Relaxed structures from a DFT study of these cases:
- an inhibitor layer of aniline (bound by aniline → C6H6N* + H*, opening a bond of the surface) on Si(100)-(2×1), with one OH and one H on each dimer, and every OH on the same side of the row
- a full inhibitor layer of aniline (bound by aniline → C6H6N* + H*, opening a bond of the surface) on Si(100)-(2×1), with one OH and one H on each dimer, and every OH on the same side of the row

They can include metastable forms and reference structures, such as a clean host or a free molecule. Learned potentials proposed many of the starting structures, and made any amorphous part.

A slab (H24O4Si56), relaxed in r2SCAN+rVV10 with the first 32 atoms held:
84
Lattice="10.8715 0 0 0 10.8715 0 0 0 30" pbc="T T F"
H 0.806 0.806 6.005
H 6.239 0.804 6
H 1.912 1.912 6.005
H 7.35 1.914 6
H 3.524 3.524 6.005
H 8.957 3.522 6
H 4.63 4.63 6.005
H 10.068 4.632 6
H 0.804 6.239 6
H 6.242 6.242 6.005
H 7.348 7.348 6.005
H 1.914 7.35 6
H 3.522 8.957 6
H 8.959 8.959 6.005
H 4.632 10.068 6
H 10.066 10.066 6.005
Si 0 0 6.928
Si 5.436 0 6.928
Si 2.718 2.718 6.928
Si 8.154 2.718 6.928
Si 0 5.436 6.928
Si 5.436 5.436 6.928
Si 2.718 8.154 6.928
Si 8.154 8.154 6.928
Si 4.077 1.359 8.287
Si 9.513 1.359 8.287
Si 1.359 4.077 8.287
Si 6.795 4.077 8.287
Si 4.077 6.795 8.287
Si 9.513 6.795 8.287
Si 1.359 9.513 8.287
Si 6.795 9.513 8.287
Si 8.132 0.024 9.643
Si 5.459 2.698 9.643
Si 10.848 2.74 9.644
Si 8.173 5.413 9.643
Si 2.696 5.46 9.643
Si 0.023 8.134 9.643
Si 5.412 8.176 9.644
Si 2.737 10.849 9.643
Si 1.355 1.357 10.922
Si 4.08 4.082 10.921
Si 6.792 6.793 10.922
Si 9.516 9.518 10.922
Si 6.796 1.361 11.079
Si 9.509 4.075 11.08
Si 1.36 6.797 11.078
Si 4.073 9.511 11.079
Si 2.734 2.704 12.228
Si 8.17 8.141 12.23
Si 5.442 5.431 12.252
Si 0.006 10.869 12.254
Si 8.157 2.712 12.486
Si 0.001 5.433 12.469
Si 2.719 8.149 12.483
Si 5.438 10.868 12.469
Si 9.588 1.292 13.747
Si 4.015 1.423 13.723
Si 1.442 4.003 13.695
Si 6.727 4.14 13.737
Si 4.151 6.725 13.74
Si 9.45 6.859 13.725
Si 6.877 9.437 13.698
Si 1.292 9.575 13.737
Si 2.223 0.501 14.938
Si 0.53 2.232 14.942
Si 4.928 3.216 14.943
Si 3.212 4.929 14.947
Si 7.656 5.938 14.939
Si 5.958 7.667 14.941
Si 10.364 8.653 14.944
Si 8.647 10.364 14.949
H 2.601 0.143 16.34
H 5.284 2.842 16.346
H 8.032 5.58 16.341
H 10.722 8.279 16.346
O 0.199 2.812 16.472
O 2.775 5.413 16.478
O 5.616 8.241 16.469
O 8.206 10.845 16.479
H 2.103 4.872 16.906
H 7.503 10.33 16.889
H 10.531 2.25 17.036
H 5.026 7.706 17.007

A slab (C12H38N2O4Si56), relaxed in r2SCAN+rVV10 with the first 32 atoms held:
112
Lattice="10.8715 0 0 0 10.8715 0 0 0 30" pbc="T T F"
H 0.806 0.806 6.005
H 6.239 0.804 6
H 1.912 1.912 6.005
H 7.35 1.914 6
H 3.524 3.524 6.005
H 8.957 3.522 6
H 4.63 4.63 6.005
H 10.068 4.632 6
H 0.804 6.239 6
H 6.242 6.242 6.005
H 7.348 7.348 6.005
H 1.914 7.35 6
H 3.522 8.957 6
H 8.959 8.959 6.005
H 4.632 10.068 6
H 10.066 10.066 6.005
Si 0 0 6.928
Si 5.436 0 6.928
Si 2.718 2.718 6.928
Si 8.154 2.718 6.928
Si 0 5.436 6.928
Si 5.436 5.436 6.928
Si 2.718 8.154 6.928
Si 8.154 8.154 6.928
Si 4.077 1.359 8.287
Si 9.513 1.359 8.287
Si 1.359 4.077 8.287
Si 6.795 4.077 8.287
Si 4.077 6.795 8.287
Si 9.513 6.795 8.287
Si 1.359 9.513 8.287
Si 6.795 9.513 8.287
Si 8.131 0.009 9.641
Si 5.442 2.71 9.648
Si 10.869 2.733 9.639
Si 8.159 5.428 9.648
Si 2.718 5.452 9.645
Si 0.001 8.135 9.638
Si 5.421 8.155 9.647
Si 2.743 10.867 9.641
Si 9.476 9.481 10.949
Si 6.776 1.349 11.042
Si 1.401 1.394 10.953
Si 4.098 4.101 10.979
Si 9.516 4.079 11.03
Si 1.365 6.8 11.029
Si 6.768 6.773 10.982
Si 4.087 9.514 11.04
Si 0.023 10.852 12.187
Si 2.743 2.779 12.332
Si 8.091 8.14 12.325
Si 8.156 2.706 12.386
Si 0.012 5.44 12.401
Si 5.453 5.413 12.382
Si 2.707 8.174 12.406
Si 5.432 10.859 12.447
Si 9.589 1.282 13.604
Si 4.005 1.387 13.737
Si 4.068 6.765 13.711
Si 9.488 6.842 13.681
Si 1.304 9.594 13.69
Si 1.351 4.043 13.771
Si 6.804 4.058 13.775
Si 6.839 9.492 13.811
Si 2.167 0.528 14.924
Si 0.431 2.189 14.924
Si 10.382 8.658 14.878
Si 8.732 10.416 14.926
Si 5.671 2.398 15.036
Si 8.374 5.289 15.025
H 6.727 1.348 15.138
Si 2.714 5.435 15.092
Si 5.264 8.253 15.073
H 9.418 4.322 15.467
O 4.23 9.458 15.562
H 3.639 4.602 15.904
H 1.11 6.802 15.976
O 1.914 6.334 16.226
H 7.832 5.907 16.256
H 10.744 8.305 16.292
H 3.612 9.19 16.252
H 2.409 0.234 16.368
O 8.684 0.172 16.467
O 10.801 2.455 16.486
H 5.788 6.437 16.524
N 5.778 7.448 16.518
N 5.17 2.731 16.667
H 7.844 2.735 16.722
H 10.156 1.796 16.783
H 4.182 2.816 16.854
H 5.913 10.058 17.163
H 8.255 10.508 17.153
C 7.373 3.066 17.641
C 6.418 8.005 17.625
C 5.976 3.104 17.738
C 6.431 9.393 17.845
H 7.024 6.098 18.422
H 9.244 3.395 18.616
C 7.042 7.173 18.564
C 8.165 3.421 18.725
C 5.399 3.516 18.948
H 4.318 3.559 19.033
C 7.061 9.919 18.971
H 7.038 0.122 19.131
C 7.673 7.712 19.674
C 7.587 3.811 19.928
C 7.695 9.087 19.887
C 6.199 3.856 20.027
H 8.15 7.043 20.38
H 8.207 4.08 20.774
H 8.182 9.503 20.759
H 5.731 4.169 20.953
